Relaxed surfaces of ZnSnN2 (Pmc21)

Miller indices refer to the conventional cell with roughly a = 3.4 Å, b = 5.8 Å, c = 5.5 Å. A slab's termination, or an adsorbate's site, needn't be the most stable one. Unless it was free, the lattice is the bulk crystal's, which may come from another functional.

A (010) slab (12 N, 6 Sn and 6 Zn atoms), relaxed in r2SCAN:
24
Lattice="3.3744 0 0 0 5.4728 0 0 0 29.8693" pbc="T T F"
N 0 3.445 7.162
Zn 0 5.34 7.472
N 1.687 0.675 8.144
Sn 1.687 2.754 8.053
N 1.687 3.388 10.078
Sn 1.687 5.455 10.149
Zn 0 2.755 11.031
N 0 0.7 11.089
Zn 0 0.01 13.012
N 0 3.434 12.961
Sn 1.687 2.741 13.928
N 1.687 0.667 13.97
Sn 1.687 0.005 15.942
N 1.687 3.403 15.899
N 0 0.697 16.908
Zn 0 2.746 16.857
Zn 0 0.018 18.839
N 0 3.437 18.781
Sn 1.687 2.719 19.72
N 1.687 0.652 19.791
N 1.687 3.411 21.726
Sn 1.687 0.018 21.816
Zn 0 2.604 22.397
N 0 0.709 22.708
